Relaxed structures: MgS0.4375Se0.5625/Hg0.1875Zn0.6875Cd0.125Se on InP(001)

Each layer is strained to the substrate's lattice, and an alloy is one quasirandom cell.

Bulk Hg0.1875Zn0.6875Cd0.125Se, strained in its (001) plane (2 Cd, 3 Hg, 16 Se and 11 Zn atoms), relaxed in r2SCAN+rVV10:
32
Lattice="8.3226 0 0 0 8.3226 0 0 0 11.3563" pbc="T T T"
Zn 4.204 4.18 0.744
Zn 8.243 4.185 0.746
Zn 4.232 8.297 0.745
Hg 8.269 8.308 0.74
Se 2.073 4.285 1.994
Se 2.208 8.203 2.129
Se 6.215 4.163 2.164
Se 6.126 0 2.296
Zn 2.119 6.201 3.545
Hg 2.131 2.129 3.551
Zn 6.206 2.12 3.551
Zn 6.209 6.204 3.557
Se 8.315 6.136 4.838
Se 8.195 2.184 4.949
Se 4.177 6.227 4.963
Se 4.303 2.084 5.078
Zn 8.24 4.188 6.342
Zn 4.214 4.185 6.356
Zn 4.236 8.292 6.362
Cd 8.254 8.29 6.36
Se 2.07 4.176 7.554
Se 2.195 8.309 7.69
Se 6.218 4.175 7.804
Se 6.136 8.315 7.933
Hg 2.133 2.132 9.24
Zn 6.201 2.119 9.228
Cd 2.134 6.194 9.235
Zn 6.206 6.207 9.221
Se 8.203 2.208 10.649
Se 8.211 6.117 10.605
Se 4.289 6.232 10.744
Se 4.287 2.085 10.79

A superlattice of the two layers (2 Cd, 5 Hg, 24 Mg, 9 S, 39 Se and 17 Zn atoms), relaxed in r2SCAN:
96
Lattice="8.3226 0 0 0 8.3226 0 0 0 34.1399" pbc="T T T"
Mg 8.298 4.192 0.646
Mg 4.176 4.178 0.725
Mg 0.04 8.287 0.701
Mg 4.112 8.293 0.738
Se 2.051 4.152 2.13
S 2.062 8.322 2.113
Se 6.263 4.17 2.194
Se 6.252 8.304 2.168
Mg 2.068 6.303 3.523
Mg 2.015 2.01 3.551
Mg 6.298 2.067 3.663
Mg 6.243 6.246 3.67
S 0.036 2.066 5.017
Se 4.116 2.068 5.028
Se 0.045 6.248 5.076
Se 4.107 6.247 5.067
Mg 0.072 4.075 6.446
Mg 4.085 0.009 6.539
Mg 0.066 0.079 6.459
Mg 4.081 4.145 6.527
S 2.047 0.026 7.899
Se 6.264 0.024 7.882
S 2.048 4.133 7.904
Se 6.264 4.133 7.893
Mg 1.999 6.245 9.194
Mg 2.066 2.075 9.267
Mg 6.31 6.252 9.329
Mg 6.248 2.066 9.402
S 4.115 2.055 10.635
S 0.04 2.064 10.665
S 0.038 6.26 10.675
Se 4.113 6.274 10.651
Mg 0.08 0.009 12.034
Mg 4.131 4.089 11.988
Mg 0.028 4.155 11.967
Mg 4.076 0.081 12.097
Se 6.239 4.12 13.41
S 2.057 0.038 13.509
Se 6.26 0.05 13.455
Se 2.08 4.132 13.479
Mg 6.218 6.231 14.837
Mg 2.106 6.296 14.848
Mg 2.021 2.039 14.961
Mg 6.294 2.105 14.99
S 0.004 2.21 16.344
Se 8.314 6.113 16.259
Se 4.15 2.06 16.417
Se 4.175 6.264 16.361
Hg 8.286 0.019 17.722
Zn 8.306 4.125 17.707
Zn 4.167 4.181 17.71
Zn 4.181 8.302 17.766
Se 2.083 4.277 19.031
Se 6.228 4.157 19.089
Se 2.185 8.209 19.176
Se 6.128 0.005 19.253
Zn 6.209 2.132 20.515
Zn 6.217 6.195 20.513
Hg 2.139 2.136 20.591
Zn 2.112 6.199 20.566
Se 8.299 6.135 21.843
Se 8.179 2.188 21.95
Se 4.196 6.228 21.951
Se 4.327 2.085 22.077
Zn 4.228 4.189 23.354
Zn 8.239 4.189 23.35
Zn 4.244 8.29 23.363
Cd 8.253 8.293 23.366
Se 2.08 4.181 24.555
Se 2.2 8.312 24.697
Se 6.222 4.178 24.817
Se 6.136 8.315 24.949
Zn 6.206 2.124 26.242
Cd 2.145 6.194 26.249
Zn 6.209 6.206 26.24
Hg 2.153 2.142 26.255
Se 8.217 6.114 27.62
Se 8.211 2.216 27.66
Se 4.301 2.099 27.816
Se 4.298 6.22 27.772
Zn 8.243 4.186 29.125
Zn 4.242 8.299 29.113
Hg 8.259 8.313 29.104
Zn 4.235 4.181 29.159
Se 2.072 4.282 30.376
Se 2.208 8.205 30.471
Se 6.248 4.165 30.6
Se 6.125 0 30.674
Hg 2.098 2.118 31.907
Zn 2.108 6.215 31.901
Zn 6.218 2.097 31.974
Zn 6.218 6.23 31.985
Se 4.135 6.227 33.337
Se 0.026 6.256 33.266
Se 4.266 2.08 33.449
Se 8.212 2.062 33.393
